Relaxed structures from a DFT study of P on Si's site next to interstitial O in SiO2 (P3221)

They can include metastable forms and reference structures, such as a clean host or a free molecule. Learned potentials proposed many of the starting structures, and made any amorphous part.

A periodic cell (O97PSi47, charge +1), relaxed in HSE06:
145
Lattice="-12.4556 4.3147 0 -2.4911 -12.9442 0 7.4733 4.3147 10.9336" pbc="T T T"
Si -6.185 -10.685 0.021
Si -8.668 -6.287 0.064
Si -8.678 2.24 0.057
O -4.666 -1.765 0.608
O -4.763 -10.392 0.717
O -12.25 -6.103 0.704
O -2.259 -6.141 0.726
O -9.709 -1.822 0.695
O -12.184 2.499 0.678
O -7.231 2.516 0.701
O -7.257 -6.02 0.783
O -7.151 -2.446 1.044
O -2.275 -11.138 1.129
O -9.747 -6.811 1.147
O -4.769 -6.827 1.092
O -12.2 -2.51 1.106
O -2.208 -2.505 1.095
O -4.748 1.787 1.144
O -9.703 1.821 1.228
Si -8.576 -2.279 1.744
Si -3.697 -10.864 1.834
Si -11.184 -6.558 1.821
Si -6.167 -6.557 1.84
Si -1.171 -6.608 1.813
Si -3.651 -2.243 1.765
Si -11.16 2.085 1.847
Si -6.178 2.053 1.832
O -8.931 -3.745 2.353
O -1.624 -7.972 2.534
O -6.668 -7.934 2.51
O -4.164 -3.607 2.458
O -6.683 0.684 2.519
O -1.68 0.71 2.531
O -11.672 -7.886 2.581
O 0.814 -3.601 2.569
O -3.556 -9.706 2.95
O -11.003 -5.349 2.897
O -8.495 -1.188 2.94
O -3.552 -1.099 2.895
O 1.371 -1.058 2.945
O -6.052 3.208 2.949
O -1.014 -5.47 2.964
O -5.987 -5.436 2.985
Si -9.886 -4.366 3.47
Si -7.586 -8.637 3.634
Si -5.053 -4.291 3.617
Si -0.12 -4.334 3.635
Si -7.592 -0.033 3.634
Si -2.608 -0.019 3.627
Si -2.59 -8.628 3.653
Si -10.116 4.32 3.673
O -10.686 -3.001 4.004
O -8.517 -7.526 4.346
O -3.484 -7.48 4.346
O -5.994 -3.194 4.328
O -8.565 1.033 4.353
O -3.535 1.065 4.369
O 1.409 1.085 4.413
O -1.006 -3.324 4.482
O 0.919 -5.095 4.729
O -9.102 -4.989 4.715
O -4.086 -4.946 4.73
O -1.669 -0.772 4.703
O -9.182 3.565 4.748
O -4.147 3.608 4.734
O -1.676 -9.329 4.777
O -6.649 -0.694 4.765
P 1.518 -6.409 5.186
Si -3.642 -6.315 5.445
Si -8.635 -6.365 5.452
Si -6.157 -2.059 5.456
Si -1.195 -2.077 5.506
Si -8.7 2.205 5.462
Si -3.682 2.245 5.458
Si 1.286 2.259 5.507
O 0.493 -7.297 5.986
O -9.72 -1.794 6.036
O -7.215 -6.097 6.154
O -2.212 -6.023 6.163
O -4.778 -1.799 6.232
O 0.214 -1.768 6.214
O -7.286 2.49 6.177
O -2.27 2.513 6.186
O 2.717 2.528 6.194
O -7.28 -2.555 6.521
O -4.71 -6.769 6.566
O 2.675 -2.599 6.561
O -2.281 -2.516 6.608
O -4.774 1.792 6.551
O 0.224 1.826 6.638
O -7.23 6.17 6.562
O 0.242 -6.521 7.159
Si -6.147 -6.567 7.271
Si -8.66 -2.265 7.265
Si -3.696 -2.27 7.334
Si 1.28 -2.286 7.309
Si -1.22 2.039 7.313
Si -6.183 2.059 7.274
Si 3.802 2.056 7.288
Si -1.397 -6.432 7.476
O 3.211 -7.901 7.936
O -1.904 -7.849 7.993
O -4.168 -3.646 8.025
O 0.73 -3.641 7.998
O -6.651 0.697 7.997
O -1.694 0.65 7.978
O 3.357 0.661 7.957
O -4.126 4.996 7.954
O 3.887 -5.372 8.307
O -6.05 -5.429 8.408
O 1.488 -1.145 8.425
O -6.021 3.223 8.379
O 3.919 3.196 8.427
O -3.555 -1.133 8.466
O -1.129 3.165 8.469
O -1.295 -5.296 8.595
Si 2.358 -8.631 9.116
Si -5.111 -4.342 9.133
Si -7.61 0.005 9.083
Si -2.626 0.004 9.125
Si 2.425 -0.016 9.088
Si -5.071 4.32 9.079
Si -0.21 4.293 9.147
Si -0.18 -4.265 9.178
O -6.057 -3.246 9.836
O 3.914 -3.219 9.809
O -3.57 1.132 9.78
O 1.486 1.109 9.755
O -6.008 5.433 9.77
O 1.443 -7.543 9.859
O -1.026 -3.104 9.875
O -1.141 5.336 9.937
O 0.881 3.644 10.135
O 0.771 -5.026 10.229
O -6.707 -0.74 10.185
O 3.358 -0.683 10.223
O -4.15 3.643 10.222
O 5.854 3.636 10.179
O -4.191 -5.05 10.251
O -1.701 -0.617 10.293
Si 1.382 2.29 10.844
Si -6.199 -2.073 10.931
Si 3.794 -2.061 10.929
Si -3.667 2.271 10.912
Si 6.321 2.266 10.894

A periodic cell (O97PSi47, net moment 1 μB), relaxed in HSE06:
145
Lattice="-12.4556 4.3147 0 -2.4911 -12.9442 0 7.4733 4.3147 10.9336" pbc="T T T"
Si -6.159 -2.047 0.004
Si -8.678 2.214 0.029
Si -1.223 -2.171 0.118
O -2.287 -6.303 0.466
O -4.759 -10.4 0.724
O -7.275 -6.123 0.737
O -12.301 -5.997 0.691
O -9.735 -1.802 0.714
O -4.726 -1.818 0.702
O -12.258 2.384 0.829
O -7.267 2.47 0.757
O -2.282 -11.178 1.1
O -4.779 -6.856 1.086
O -9.804 -6.762 1.068
O -12.241 -2.515 1.081
O -7.233 -2.485 1.124
O -9.749 1.708 1.127
O -4.753 1.798 1.102
O -2.283 -2.687 1.21
Si -1.258 -6.553 1.675
Si -3.688 -10.882 1.828
Si -6.189 -6.611 1.824
Si -11.215 -6.477 1.787
Si -8.654 -2.221 1.831
Si -6.162 2.028 1.843
Si -3.705 -2.304 1.855
Si -11.133 1.978 1.909
O -6.651 -7.991 2.514
O -11.684 -7.849 2.485
O -1.686 -7.84 2.54
O -1.264 -5.206 2.558
O -9.119 -3.577 2.568
O -4.251 -3.64 2.553
O -6.575 0.652 2.571
O -1.696 0.715 2.552
O 0.89 -3.673 2.713
O -3.506 -9.715 2.924
O -11.055 -5.32 2.908
O -3.548 -1.118 2.938
O 1.495 -1.115 2.949
O -8.53 -1.048 2.926
O -6.056 -5.485 2.971
O -6.047 3.194 2.951
Si -0.306 -4.377 3.55
Si -7.59 -8.653 3.647
Si -2.59 -8.601 3.635
Si -10.055 4.348 3.624
Si -5.147 -4.358 3.673
Si -10.08 -4.274 3.651
Si -7.567 0.006 3.671
Si -2.624 -0.009 3.653
O -8.508 -7.521 4.33
O -1.168 -3.237 4.292
O -11.025 -3.121 4.328
O -8.453 1.17 4.339
O -3.565 -7.55 4.366
O -6.094 -3.262 4.372
O -3.568 1.076 4.378
O 1.457 1.111 4.359
O 0.193 -5.459 4.631
O -1.625 -9.294 4.728
O -9.064 3.69 4.713
O -9.188 -5.025 4.753
O -4.19 -5.029 4.785
O -6.705 -0.744 4.812
O -1.682 -0.707 4.76
O -4.185 3.599 4.779
Si -1.213 -2.095 5.429
Si -8.611 2.33 5.448
Si -8.663 -6.377 5.454
Si -3.7 -6.396 5.48
P 1.319 -6.343 5.459
O 2.115 -4.996 5.492
Si -6.187 -2.109 5.494
Si -3.693 2.24 5.488
Si 1.329 2.287 5.454
O 0.245 -1.888 6.075
O -7.247 -6.088 6.168
O -2.268 -6.139 6.171
O -4.748 -1.85 6.172
O -2.263 2.532 6.17
O -7.194 2.583 6.168
O 2.74 2.565 6.185
O -9.827 -2.609 6.294
O -4.766 -6.862 6.594
O 0.295 -6.809 6.564
O -7.208 -2.612 6.632
O -2.247 -2.538 6.585
O 2.765 -2.4 6.571
O -4.744 1.771 6.62
O 0.243 1.828 6.551
O -7.235 6.087 6.565
Si 1.312 -2.216 7.238
Si -6.189 -6.568 7.291
Si -1.16 -6.54 7.26
Si -3.668 -2.275 7.295
Si -6.179 2.053 7.302
Si -1.172 2.085 7.27
Si 3.819 2.089 7.29
Si -8.632 -2.484 7.363
O -1.597 -7.896 8.011
O -4.123 -3.629 8.041
O 0.873 -3.548 8.028
O -6.738 0.696 7.966
O -1.654 0.724 7.98
O 3.31 0.746 8.012
O -4.217 5.024 7.992
O 3.813 -5.43 8.22
O -1.006 -5.354 8.331
O -8.833 -3.74 8.345
O 1.357 -0.993 8.29
O -6.019 -5.419 8.407
O -3.529 -1.086 8.377
O -6.035 3.183 8.442
O -1.006 3.25 8.372
O 4.019 3.249 8.391
Si -7.724 -0.048 9.007
Si -5.079 -4.333 9.134
Si -0.084 -4.278 9.097
Si -2.588 0.015 9.083
Si 2.331 0.023 9.068
Si -5.109 4.306 9.126
Si -0.067 4.336 9.1
Si 2.444 -8.683 9.245
O 3.726 -3.309 9.7
O 1.479 -7.528 9.824
O -6.013 -3.227 9.831
O -1.054 -3.217 9.825
O -3.531 1.105 9.802
O 1.416 1.11 9.822
O -1.029 5.414 9.809
O -6.055 5.383 9.859
O -6.814 -0.759 10.139
O 3.229 -0.764 10.149
O 0.82 -5.014 10.208
O -1.637 -0.678 10.185
O -4.133 3.631 10.218
O 0.856 3.636 10.222
O -4.183 -5.045 10.271
O 5.684 3.524 10.46
Si 3.698 -2.148 10.819
Si 1.306 -6.367 10.931
Si -6.227 -2.05 10.904
Si -1.206 -2.042 10.92
Si -3.674 2.257 10.92

A periodic cell (O97PSi47, charge -1), relaxed in HSE06:
145
Lattice="-12.4556 4.3147 0 -2.4911 -12.9442 0 7.4733 4.3147 10.9336" pbc="T T T"
Si -6.351 -10.707 0.036
O -11.891 -6.369 0.047
Si -3.661 -6.438 0.035
Si -6.169 -2.057 0.039
Si -1.209 -2.067 0.001
Si -8.711 2.255 0.004
Si -8.807 -6.368 0.073
P -13.56 -6.44 0.177
O -2.742 -10.974 0.485
O -7.3 -6.158 0.654
O -9.731 -1.755 0.696
O -4.759 -1.728 0.74
O -12.267 2.516 0.743
O -2.302 -6.042 0.799
O -7.362 2.607 0.796
O -5.13 -10.344 0.992
O -4.997 1.591 0.976
O -4.804 -6.852 1.09
O -2.288 -2.581 1.08
O -12.241 -2.429 1.076
O -9.799 1.738 1.069
O -7.251 -2.468 1.16
O -9.793 -6.708 1.269
Si -3.772 -10.846 1.703
Si -11.444 -6.539 1.682
O -13.278 -6.44 1.727
Si -6.238 -6.582 1.778
Si -1.18 -6.527 1.849
Si -8.705 -2.273 1.829
Si -3.678 -2.25 1.814
Si -6.287 2.011 1.831
Si -11.17 2.07 1.837
O -6.711 -7.918 2.539
O -1.634 -7.892 2.548
O -9.196 -3.657 2.468
O -4.199 -3.608 2.494
O -6.839 0.674 2.534
O -1.581 0.691 2.476
O -11.495 -7.949 2.577
O 0.818 -3.593 2.578
O -3.449 -9.758 2.847
O -11.254 -5.271 2.754
O -6.083 -5.402 2.871
O -3.47 -1.105 2.922
O 1.488 -1.077 2.918
O -1.02 -5.406 2.991
O -8.631 -1.168 3.003
O -5.962 3.107 2.959
Si -10.196 -4.364 3.532
Si -2.558 -8.671 3.608
Si -5.118 -4.342 3.593
Si -2.523 0.012 3.597
Si -9.992 4.316 3.634
Si -7.58 -8.679 3.655
Si -0.089 -4.307 3.696
Si -7.694 -0.053 3.683
O -3.551 -7.619 4.344
O -6.039 -3.259 4.345
O -3.487 1.098 4.297
O -8.548 -7.67 4.441
O -10.961 -3.202 4.375
O -1.062 -3.234 4.398
O 1.514 1.038 4.428
O -8.623 1.003 4.453
O -9.28 -5.165 4.601
O -1.642 -9.356 4.74
O -4.146 -5.07 4.651
O -6.686 -0.739 4.736
O -1.632 -0.692 4.745
O -4.093 3.603 4.739
O 0.87 -4.993 4.795
O -9.112 3.55 4.769
Si -8.714 -6.414 5.432
Si -3.691 -6.417 5.407
Si -6.185 -2.093 5.443
Si -3.649 2.227 5.436
Si 1.345 -6.37 5.493
Si -1.216 -2.059 5.488
Si -8.702 2.201 5.53
Si 1.343 2.243 5.467
O -2.272 -6.154 6.122
O -7.288 -6.046 6.108
O -4.769 -1.787 6.134
O 0.193 -1.813 6.215
O -7.272 2.403 6.244
O -2.239 2.468 6.169
O 2.744 2.562 6.197
O -9.722 -1.77 6.272
O -4.79 -6.774 6.532
O -4.748 1.76 6.523
O 0.237 -6.807 6.584
O -7.24 -2.575 6.558
O -2.311 -2.517 6.58
O 0.27 1.813 6.596
O -7.237 6.133 6.625
O 2.676 -2.524 6.66
Si -6.21 -6.472 7.235
Si -1.2 -6.547 7.26
Si -8.615 -2.274 7.337
Si -3.72 -2.179 7.294
Si 1.249 -2.24 7.349
Si -6.13 2.016 7.312
Si -1.155 2.071 7.291
Si 3.794 2.093 7.322
O 3.338 -7.957 8.016
O -1.637 -7.903 8.009
O 3.3 0.737 8.037
O -4.177 5.109 7.965
O 0.755 -3.558 8.126
O -4.261 -3.455 8.102
O -6.53 0.681 8.119
O -1.589 0.74 8.068
O -6.076 -5.297 8.333
O -1.14 -5.347 8.332
O -3.552 -0.934 8.281
O -1.06 3.284 8.349
O 1.383 -1.03 8.397
O -5.969 3.233 8.36
O 3.916 3.254 8.435
O -8.346 -1.166 8.478
Si 2.384 -8.604 9.14
Si 2.388 -0.018 9.131
Si -2.606 0.052 9.12
Si -0.092 4.325 9.097
Si -5.076 4.365 9.073
Si -5.163 -4.251 9.171
Si -0.263 -4.275 9.158
Si -7.4 -0.102 9.233
O 1.488 -7.458 9.819
O -3.545 1.18 9.788
O -6.042 5.434 9.792
O -1.004 5.408 9.849
O -1.242 -3.218 9.867
O 1.49 1.034 9.947
O 4.09 -3.38 9.998
O -6.185 -3.33 10.034
O 3.357 -0.833 10.123
O -4.213 -5.053 10.181
O -1.727 -0.683 10.238
O 0.83 3.566 10.174
O -4.125 3.698 10.192
O 0.608 -5.034 10.28
O -6.346 -0.776 10.277
O 5.765 3.617 10.266
Si -3.677 2.324 10.908

A periodic cell (O97PSi47, charge +1), relaxed in DD-r2SCAN (41.7% exact exchange):
145
Lattice="-12.2604 4.2471 0 -2.4521 -12.7414 0 7.3562 4.2471 10.7833" pbc="T T T"
Si -6.076 -10.494 0.03
Si -8.518 -6.169 0.062
Si -8.53 2.236 0.058
O -4.546 -1.732 0.57
O -11.948 2.455 0.639
O -4.637 -10.225 0.67
O -12.012 -6.008 0.656
O -2.174 -6.043 0.671
O -7.089 -5.934 0.726
O -9.505 -1.797 0.652
O -7.073 2.478 0.66
O -4.639 -6.73 1.126
O -11.96 -2.479 1.128
O -2.13 -2.471 1.126
O -6.984 -2.422 1.08
O -2.191 -10.971 1.152
O -9.546 -6.701 1.17
O -9.505 1.784 1.243
O -4.625 1.773 1.182
Si -8.421 -2.27 1.729
Si -3.585 -2.232 1.747
Si -3.625 -10.721 1.809
Si -10.996 -6.479 1.796
Si -6.056 -6.482 1.817
Si -1.141 -6.532 1.783
Si -10.97 2.019 1.823
Si -6.071 2.006 1.815
O -8.805 -3.727 2.303
O -6.588 -7.851 2.444
O -4.126 -3.593 2.392
O -1.626 -7.892 2.458
O -11.51 -7.807 2.509
O 0.788 -3.6 2.497
O -6.595 0.639 2.456
O -1.679 0.651 2.452
O -10.853 -5.302 2.895
O -8.38 -1.206 2.934
O -3.524 -1.126 2.902
O 1.329 -1.094 2.945
O -3.525 -9.602 2.952
O -5.922 -5.392 2.981
O -1.028 -5.428 2.954
O -5.993 3.129 2.953
Si -9.756 -4.299 3.432
Si -7.499 -8.496 3.592
Si -2.575 -8.498 3.604
Si -0.146 -4.276 3.583
Si -5.004 -4.228 3.571
Si -7.497 -0.032 3.589
Si -2.595 -0.017 3.579
Si -9.984 4.247 3.624
O -10.541 -2.926 3.914
O -5.932 -3.113 4.239
O -8.408 -7.356 4.255
O -3.453 -7.33 4.251
O -8.46 1.051 4.266
O -3.504 1.098 4.267
O 1.354 1.103 4.311
O -1.017 -3.229 4.375
O -1.665 -9.143 4.748
O 0.871 -4.997 4.7
O -8.986 -4.863 4.699
O -4.043 -4.833 4.702
O -1.666 -0.71 4.685
O -6.568 -0.646 4.739
O -9.06 3.55 4.727
O -4.112 3.597 4.716
P 1.493 -6.3 5.111
Si -8.485 -6.236 5.39
Si -3.569 -6.199 5.372
Si -6.054 -2.01 5.387
Si -1.161 -2.021 5.431
Si -8.548 2.192 5.394
Si -3.61 2.235 5.386
Si 1.28 2.242 5.43
O 0.511 -7.201 5.916
O -9.543 -1.77 5.932
O -7.053 -5.993 6.044
O -2.128 -5.936 6.049
O -4.658 -1.777 6.113
O 0.264 -1.744 6.089
O -7.118 2.451 6.056
O -2.184 2.479 6.065
O 2.726 2.473 6.066
O -4.588 -6.668 6.516
O 2.687 -2.557 6.522
O -7.133 -2.515 6.472
O -4.645 1.756 6.506
O -7.063 6.071 6.525
O -2.194 -2.48 6.558
O 0.269 1.796 6.586
O 0.272 -6.462 7.088
Si -6.034 -6.487 7.179
Si -8.527 -2.253 7.173
Si -3.622 -2.258 7.236
Si 1.274 -2.267 7.216
Si -6.069 1.999 7.178
Si -1.185 1.988 7.214
Si 3.756 1.998 7.193
Si -1.358 -6.363 7.37
O 3.132 -7.818 7.804
O -1.686 0.604 7.835
O 3.287 0.607 7.823
O -4.083 4.877 7.816
O -1.876 -7.775 7.852
O -4.117 -3.632 7.884
O 0.696 -3.616 7.86
O -6.569 0.638 7.85
O 3.791 -5.325 8.236
O -5.97 -5.388 8.339
O -5.947 3.127 8.308
O 3.822 3.109 8.347
O -3.521 -1.152 8.385
O 1.431 -1.155 8.351
O -1.132 3.081 8.388
O -1.292 -5.253 8.498
Si 2.288 -8.501 9
Si -5.055 -4.269 9.015
Si -7.523 0.007 8.962
Si -2.606 0.003 9
Si 2.356 -0.01 8.971
Si -5.014 4.246 8.961
Si -0.234 4.232 9.025
Si -0.205 -4.198 9.052
O 3.823 -3.118 9.631
O -3.534 1.147 9.614
O 1.437 1.144 9.585
O -5.94 5.374 9.612
O 1.386 -7.398 9.707
O -5.992 -3.144 9.653
O -1.048 -3.023 9.701
O -1.152 5.316 9.746
O 0.738 -4.908 10.127
O -6.633 -0.678 10.096
O 3.268 -0.627 10.132
O -4.097 3.622 10.121
O 0.826 3.634 10.059
O 5.738 3.607 10.077
O -4.15 -4.909 10.168
O -1.689 -0.569 10.182
Si 1.371 2.281 10.705
Si -6.092 -2.015 10.782
Si 3.745 -2.005 10.782
Si 6.233 2.243 10.752
Si -3.591 2.252 10.766

A periodic cell (O97PSi47, net moment 1 μB), relaxed in DD-r2SCAN (41.7% exact exchange):
145
Lattice="-12.2604 4.2471 0 -2.4521 -12.7414 0 7.3562 4.2471 10.7833" pbc="T T T"
Si -6.033 -1.987 0.004
Si -8.515 2.208 0.026
Si -1.182 -2.106 0.116
O -2.192 -6.2 0.414
O -12.039 -5.9 0.632
O -4.619 -10.236 0.671
O -7.091 -6.011 0.682
O -9.525 -1.755 0.661
O -4.589 -1.792 0.658
O -7.089 2.439 0.706
O -12.006 2.361 0.769
O -2.18 -10.986 1.13
O -4.638 -6.743 1.109
O -9.579 -6.646 1.104
O -11.992 -2.469 1.106
O -7.063 -2.439 1.143
O -9.535 1.683 1.146
O -4.613 1.764 1.123
O -2.182 -2.648 1.235
Si -1.219 -6.481 1.647
Si -3.604 -10.731 1.805
Si -6.063 -6.52 1.798
Si -11.011 -6.387 1.762
Si -3.618 -2.291 1.832
Si -8.496 -2.198 1.802
Si -6.036 1.974 1.816
Si -10.934 1.933 1.879
O -6.56 -7.897 2.439
O -11.507 -7.758 2.412
O -1.672 -7.785 2.448
O -8.994 -3.555 2.484
O -4.19 -3.626 2.481
O -6.483 0.6 2.498
O -1.676 0.661 2.476
O -1.276 -5.184 2.576
O 0.854 -3.649 2.632
O -3.48 -9.604 2.932
O -10.908 -5.261 2.903
O -8.413 -1.066 2.926
O -3.506 -1.138 2.937
O 1.46 -1.126 2.943
O -5.954 3.101 2.948
O -5.975 -5.432 2.969
Si -0.323 -4.309 3.507
Si -7.48 -8.515 3.595
Si -2.572 -8.464 3.582
Si -5.084 -4.281 3.625
Si -9.936 -4.199 3.598
Si -7.466 0.015 3.621
Si -2.595 -0.006 3.602
Si -9.913 4.291 3.57
O -8.391 -7.373 4.238
O -1.168 -3.146 4.204
O -10.848 -3.019 4.239
O -8.331 1.208 4.235
O -3.521 -7.369 4.252
O -6.014 -3.155 4.268
O -3.522 1.103 4.281
O 1.415 1.147 4.253
O 0.206 -5.31 4.628
O -1.624 -9.097 4.708
O -9.047 -4.912 4.709
O -1.662 -0.652 4.731
O -4.115 3.592 4.745
O -8.936 3.689 4.686
O -4.146 -4.897 4.768
O -6.618 -0.681 4.791
Si -8.503 -6.256 5.375
Si -3.622 -6.266 5.403
P 1.333 -6.206 5.387
O 2.14 -4.862 5.417
Si -6.068 -2.045 5.419
Si -1.169 -2.036 5.357
Si -3.604 2.234 5.412
Si -8.45 2.33 5.37
Si 1.33 2.281 5.378
O -7.074 -5.989 6.044
O 0.3 -1.855 5.953
O -4.618 -1.81 6.049
O -2.163 2.498 6.05
O -7.02 2.553 6.043
O -2.183 -6.033 6.053
O 2.757 2.536 6.054
O -9.614 -2.549 6.155
O -4.636 -6.764 6.534
O 0.35 -6.673 6.51
O -2.153 -2.491 6.535
O 2.781 -2.35 6.518
O 0.304 1.797 6.505
O -7.063 6.001 6.514
O -7.033 -2.572 6.576
O -4.61 1.754 6.564
Si 1.317 -2.204 7.138
Si -6.068 -6.488 7.188
Si -1.119 -6.45 7.161
Si -3.588 -2.254 7.195
Si -6.057 2.008 7.199
Si -1.125 2.032 7.173
Si 3.777 2.037 7.186
Si -8.469 -2.475 7.26
O -6.64 0.655 7.816
O -1.638 0.673 7.833
O 3.237 0.689 7.846
O -4.162 4.905 7.843
O -1.575 -7.813 7.857
O -4.071 -3.607 7.893
O 0.848 -3.543 7.871
O 3.745 -5.388 8.145
O -8.706 -3.746 8.191
O 1.316 -1.025 8.223
O -5.934 -5.375 8.327
O -1.012 -5.309 8.269
O -3.491 -1.1 8.302
O -0.997 3.16 8.301
O 3.923 3.153 8.323
O -5.961 3.105 8.359
Si -7.615 -0.042 8.881
Si 2.279 0.026 8.941
Si -5.016 -4.262 9.008
Si -0.098 -4.205 8.975
Si -2.567 0.025 8.961
Si -5.053 4.25 8.998
Si -0.073 4.274 8.974
Si 2.383 -8.551 9.123
O 3.653 -3.215 9.532
O 1.447 -7.363 9.642
O -3.492 1.144 9.626
O 1.384 1.142 9.646
O -1.02 5.377 9.634
O -5.941 -3.137 9.657
O -1.046 -3.11 9.651
O -5.983 5.356 9.68
O -6.714 -0.698 10.036
O 3.175 -0.704 10.046
O 0.797 -4.886 10.112
O -1.631 -0.611 10.092
O -4.096 3.629 10.122
O 0.842 3.631 10.121
O -4.127 -4.918 10.168
O 5.571 3.515 10.366
Si 3.667 -2.088 10.669
Si 1.314 -6.241 10.778
Si -6.102 -1.988 10.753
Si -1.158 -1.974 10.773
Si -3.596 2.257 10.77

A periodic cell (O97PSi47, charge -1), relaxed in DD-r2SCAN (41.7% exact exchange):
145
Lattice="-12.2604 4.2471 0 -2.4521 -12.7414 0 7.3562 4.2471 10.7833" pbc="T T T"
Si -6.246 -10.502 0.035
Si -3.581 -6.292 0.033
O -11.682 -6.243 0.047
Si -6.048 -1.983 0.033
Si -1.16 -2.002 0.01
Si -8.545 2.239 0
Si -8.663 -6.235 0.056
P -13.335 -6.322 0.165
O -2.684 -10.812 0.466
O -7.148 -6.063 0.592
O -9.514 -1.715 0.651
O -4.615 -1.708 0.68
O -12.001 2.489 0.69
O -7.166 2.543 0.729
O -2.207 -5.919 0.756
O -5.015 -10.107 0.94
O -4.843 1.544 1.019
O -4.681 -6.736 1.103
O -2.179 -2.532 1.123
O -11.986 -2.391 1.087
O -9.572 1.707 1.1
O -7.074 -2.417 1.181
O -9.607 -6.597 1.263
Si -3.714 -10.691 1.663
Si -11.247 -6.457 1.664
Si -6.133 -6.502 1.737
O -13.057 -6.375 1.699
Si -1.131 -6.444 1.817
Si -8.539 -2.252 1.803
Si -3.597 -2.243 1.791
Si -6.161 1.943 1.812
Si -10.962 2.016 1.812
O -6.633 -7.84 2.446
O -1.625 -7.815 2.443
O -9.054 -3.634 2.393
O -4.152 -3.604 2.408
O -1.618 0.637 2.367
O -11.3 -7.876 2.519
O 0.792 -3.582 2.495
O -6.745 0.613 2.467
O -11.081 -5.224 2.756
O -3.38 -9.679 2.853
O -6.024 -5.358 2.856
O -3.45 -1.14 2.936
O 1.462 -1.102 2.922
O -1.001 -5.379 2.998
O -8.51 -1.191 3.004
O -5.894 3.014 2.963
Si -2.519 -8.542 3.545
Si -10.038 -4.286 3.486
Si -5.069 -4.278 3.532
Si -2.511 0.008 3.538
Si -7.482 -8.545 3.597
Si -0.095 -4.242 3.645
Si -7.592 -0.054 3.642
Si -9.836 4.246 3.595
O -3.508 -7.468 4.222
O -5.97 -3.163 4.232
O -3.445 1.117 4.21
O -8.43 -7.508 4.342
O -10.796 -3.1 4.274
O -1.057 -3.146 4.293
O 1.488 1.066 4.33
O -8.506 1.032 4.359
O -9.129 -5.028 4.585
O -4.113 -4.958 4.618
O -1.604 -9.153 4.703
O -6.597 -0.684 4.724
O -1.596 -0.633 4.688
O -4.031 3.593 4.694
O 0.86 -4.862 4.77
O -8.978 3.539 4.764
Si -3.61 -6.305 5.313
Si -8.543 -6.286 5.36
Si 1.358 -6.24 5.419
Si -6.058 -2.041 5.365
Si -1.151 -1.993 5.397
Si -3.55 2.227 5.357
Si 1.365 2.244 5.387
Si -8.533 2.187 5.468
O -2.174 -6.061 5.969
O -7.1 -5.949 5.983
O -4.619 -1.774 5.992
O -2.119 2.454 6.025
O 0.279 -1.783 6.065
O -7.083 2.365 6.115
O 2.783 2.539 6.065
O -9.499 -1.74 6.154
O -4.646 -6.693 6.471
O 0.293 -6.693 6.53
O -7.049 -2.539 6.516
O -2.189 -2.447 6.528
O -4.587 1.759 6.485
O 0.346 1.803 6.545
O 2.71 -2.492 6.629
O -7.05 6.048 6.58
Si -1.164 -6.466 7.141
Si -6.074 -6.401 7.131
Si -8.442 -2.257 7.245
Si -3.622 -2.162 7.182
Si 1.259 -2.227 7.244
Si -5.992 1.97 7.215
Si -1.1 2.021 7.179
Si 3.769 2.051 7.221
O -1.632 -7.822 7.843
O -4.125 4.984 7.813
O -8.973 -3.62 7.881
O -4.169 -3.453 7.937
O -1.581 0.678 7.879
O 3.236 0.697 7.878
O 0.716 -3.539 7.97
O -6.414 0.624 7.962
O -1.167 -5.297 8.232
O -3.529 -0.949 8.199
O -5.966 -5.264 8.251
O 1.344 -1.048 8.314
O -5.893 3.146 8.299
O -1.05 3.174 8.288
O 4.044 -5.425 8.403
O 3.843 3.176 8.357
Si 2.336 -8.459 9.021
Si -5.07 -4.185 9.033
Si -0.307 -4.201 9.017
Si 2.325 0.003 8.995
Si -2.583 0.065 8.975
Si -5.013 4.306 8.953
Si -0.109 4.264 8.968
Si -7.282 -0.088 9.106
O 1.459 -7.285 9.646
O -3.487 1.23 9.596
O -5.962 5.401 9.625
O -1.022 5.374 9.649
O -1.264 -3.112 9.673
O 1.432 1.091 9.742
O 4.03 -3.261 9.81
O -6.071 -3.217 9.832
O 3.28 -0.746 10.033
O -4.149 -4.922 10.098
O -1.712 -0.609 10.122
O 0.808 3.591 10.089
O -4.068 3.7 10.096
O 0.528 -4.919 10.174
O -6.248 -0.708 10.181
O 5.658 3.608 10.173
Si -3.586 2.324 10.753
